Relaxed structures: Fd-3m Ge(100) on R-3m Al4C3(0001)

3 cells of Ge(100) on 5 of Al4C3(0001), with [001] along [10-10]; the film is strained by +1.9% and −1.9% in the plane and +0.1% along its normal. The learned potential PET-MAD placed the film on the substrate, for up to three pairs of terminations. DFT then relaxed up to 6 Å on each side of the interface, with the rest of the substrate held and the rest of the film rigid, and the same atoms of each slab alone.

The interface (Al60C45Ge48H6), relaxed in r2SCAN+rVV10:
159
Lattice="0 5.7685 0 -8.3261 -2.8842 0 0 0 60.48" pbc="T T F"
Al -4.997 -0.966 6.821
Al -6.662 1.918 6.821
Al -3.332 1.918 6.821
Al -0.002 1.918 6.821
Al -1.667 4.802 6.821
C -6.663 -0.005 7.058
C -3.332 -0.005 7.058
C -4.997 2.879 7.058
C -1.667 2.879 7.058
C -0.002 5.763 7.058
Al -6.659 -0.004 8.999
Al -3.329 -0.004 8.999
Al -8.324 2.881 8.999
Al -4.994 2.881 8.999
Al -1.663 2.881 8.999
C -4.996 -0.965 10.006
C -6.661 1.92 10.006
C -3.33 1.919 10.006
C 0 1.919 10.006
C -1.665 4.804 10.006
Al -6.66 -1.928 10.988
Al -8.325 0.957 10.988
Al -4.994 0.957 10.988
Al -1.664 0.957 10.988
Al -3.329 3.841 10.988
C -6.661 -1.923 12.897
C -4.996 0.961 12.897
C -1.665 0.961 12.897
C -3.33 3.846 12.897
C 0 3.846 12.897
Al -4.996 -0.961 13.234
Al -6.661 1.923 13.234
Al -3.33 1.923 13.234
Al 0 1.923 13.234
Al -1.665 4.807 13.234
Al -6.661 -1.923 15.053
Al -4.996 0.961 15.053
Al -1.665 0.961 15.053
Al -3.33 3.846 15.053
Al 0 3.846 15.053
C -4.996 -0.961 15.39
C -6.661 1.923 15.39
C -3.33 1.923 15.39
C 0 1.923 15.39
C -1.665 4.807 15.39
Al -4.996 -0.961 17.302
Al -6.661 1.923 17.302
Al -3.33 1.923 17.302
Al 0 1.923 17.302
Al -1.665 4.807 17.302
C -6.661 -1.923 18.293
C -4.996 0.961 18.293
C -1.665 0.961 18.293
C -3.33 3.846 18.293
C 0 3.846 18.293
Al -6.661 0 19.284
Al -3.33 0 19.284
Al 0 0 19.284
Al -4.996 2.884 19.284
Al -1.665 2.884 19.284
C -6.661 0 21.196
C -3.33 0 21.196
C 0 0 21.196
C -4.996 2.884 21.196
C -1.665 2.884 21.196
Al -6.661 -1.923 21.534
Al -4.996 0.961 21.534
Al -1.665 0.961 21.534
Al -3.33 3.846 21.534
Al 0 3.846 21.534
Al -6.661 0 23.352
Al -3.33 0 23.352
Al 0 0 23.352
Al -4.996 2.884 23.352
Al -1.665 2.884 23.352
C -6.661 -1.923 23.689
C -4.996 0.961 23.689
C -1.665 0.961 23.689
C -3.33 3.846 23.689
C 0 3.846 23.689
Al -6.654 -1.908 25.6
Al -1.625 0.937 25.61
Al -5.01 0.966 25.6
Al -0.015 3.841 25.614
Al -3.306 3.889 25.591
C -4.996 2.886 26.535
C -6.663 -0.001 26.596
C -3.307 -0.01 26.584
C -0.016 0.022 26.649
C -1.619 2.926 26.608
Al -3.303 1.955 27.483
Al -4.988 -1.002 27.571
Al -8.292 -0.949 27.646
Al -6.654 1.935 27.584
Al -1.691 4.826 27.683
C -3.255 1.97 29.337
C -4.972 -1.028 29.472
C -6.65 1.906 29.487
C -8.262 -0.969 29.627
C -1.68 4.838 29.73
Al -6.533 0.017 29.825
Al -3.445 0.114 29.777
Al -8.249 2.848 29.92
Al -4.944 2.818 29.86
Al -1.677 2.857 29.858
Ge -0.011 2.286 31.823
Ge -4.435 1.234 31.941
Ge -2.365 4.932 31.9
Ge -6.179 0.057 33.141
Ge -0.495 0.193 33.092
Ge -3.333 2.985 33.216
Ge -7.473 1.586 34.548
Ge -4.789 -1.361 34.586
Ge -1.87 1.604 34.614
Ge -3.351 0.139 35.96
Ge -6.122 2.995 36.028
Ge -0.527 3.055 36.014
Ge -7.501 -1.31 37.415
Ge -4.726 1.574 37.415
Ge -1.951 4.458 37.415
Ge -6.114 0.132 38.831
Ge -0.563 0.132 38.831
Ge -3.338 3.016 38.831
Ge -4.726 -1.31 40.247
Ge -7.501 1.574 40.247
Ge -1.951 1.574 40.247
Ge -3.338 0.132 41.663
Ge -6.114 3.016 41.663
Ge -0.563 3.016 41.663
Ge -7.501 -1.31 43.078
Ge -4.726 1.574 43.078
Ge -1.951 4.458 43.078
Ge -6.114 0.132 44.494
Ge -0.563 0.132 44.494
Ge -3.338 3.016 44.494
Ge -4.726 -1.31 45.91
Ge -7.501 1.574 45.91
Ge -1.951 1.574 45.91
Ge -3.338 0.132 47.326
Ge -6.114 3.016 47.326
Ge -0.563 3.016 47.326
Ge -7.501 -1.31 48.741
Ge -4.726 1.575 48.741
Ge -1.95 4.459 48.741
Ge -6.112 0.133 50.162
Ge -0.561 0.133 50.162
Ge -3.336 3.017 50.162
Ge -4.72 -1.305 51.572
Ge -7.496 1.579 51.572
Ge -1.945 1.579 51.572
Ge -3.336 0.141 52.951
Ge -6.111 3.025 52.951
Ge -0.561 3.025 52.951
H -7.017 -1.959 53.883
H -7.995 -0.643 53.898
H -2.444 -0.643 53.898
H -4.241 0.925 53.883
H -5.22 2.241 53.898
H -1.466 3.81 53.883

The strained slab of Fd-3m Ge(100) alone (Ge48H6), relaxed in r2SCAN+rVV10:
54
Lattice="0 5.7685 0 -8.3261 -2.8842 0 0 0 35.84" pbc="T T F"
Ge -2.112 -0.674 6.758
Ge -7.938 -0.518 7.152
Ge -3.79 1.114 7.521
Ge -0.344 0.314 8.282
Ge -3.061 3.33 8.308
Ge -5.916 0.213 8.388
Ge -4.561 -1.236 9.834
Ge -7.312 1.753 9.755
Ge -1.715 1.781 9.78
Ge -3.151 0.289 11.188
Ge -5.958 3.155 11.247
Ge -0.358 3.219 11.226
Ge -7.312 -1.137 12.634
Ge -4.537 1.747 12.634
Ge -1.762 4.631 12.634
Ge -5.925 0.305 14.05
Ge -0.374 0.305 14.05
Ge -3.149 3.189 14.05
Ge -4.537 -1.137 15.466
Ge -7.312 1.747 15.466
Ge -1.762 1.747 15.466
Ge -3.149 0.305 16.881
Ge -5.925 3.189 16.881
Ge -0.374 3.189 16.881
Ge -7.312 -1.137 18.297
Ge -4.537 1.747 18.297
Ge -1.762 4.631 18.297
Ge -5.925 0.305 19.713
Ge -0.374 0.305 19.713
Ge -3.149 3.189 19.713
Ge -4.537 -1.137 21.129
Ge -7.312 1.747 21.129
Ge -1.762 1.747 21.129
Ge -3.149 0.305 22.545
Ge -5.925 3.189 22.545
Ge -0.374 3.189 22.545
Ge -7.312 -1.136 23.96
Ge -4.537 1.748 23.96
Ge -1.761 4.632 23.96
Ge -5.923 0.306 25.381
Ge -0.372 0.306 25.381
Ge -3.147 3.191 25.381
Ge -4.531 -1.132 26.791
Ge -7.307 1.753 26.791
Ge -1.756 1.753 26.791
Ge -3.147 0.314 28.169
Ge -5.922 3.198 28.169
Ge -0.372 3.198 28.169
H -6.827 -1.785 29.102
H -7.806 -0.47 29.117
H -2.255 -0.47 29.117
H -4.052 1.099 29.102
H -5.03 2.414 29.117
H -1.277 3.983 29.102
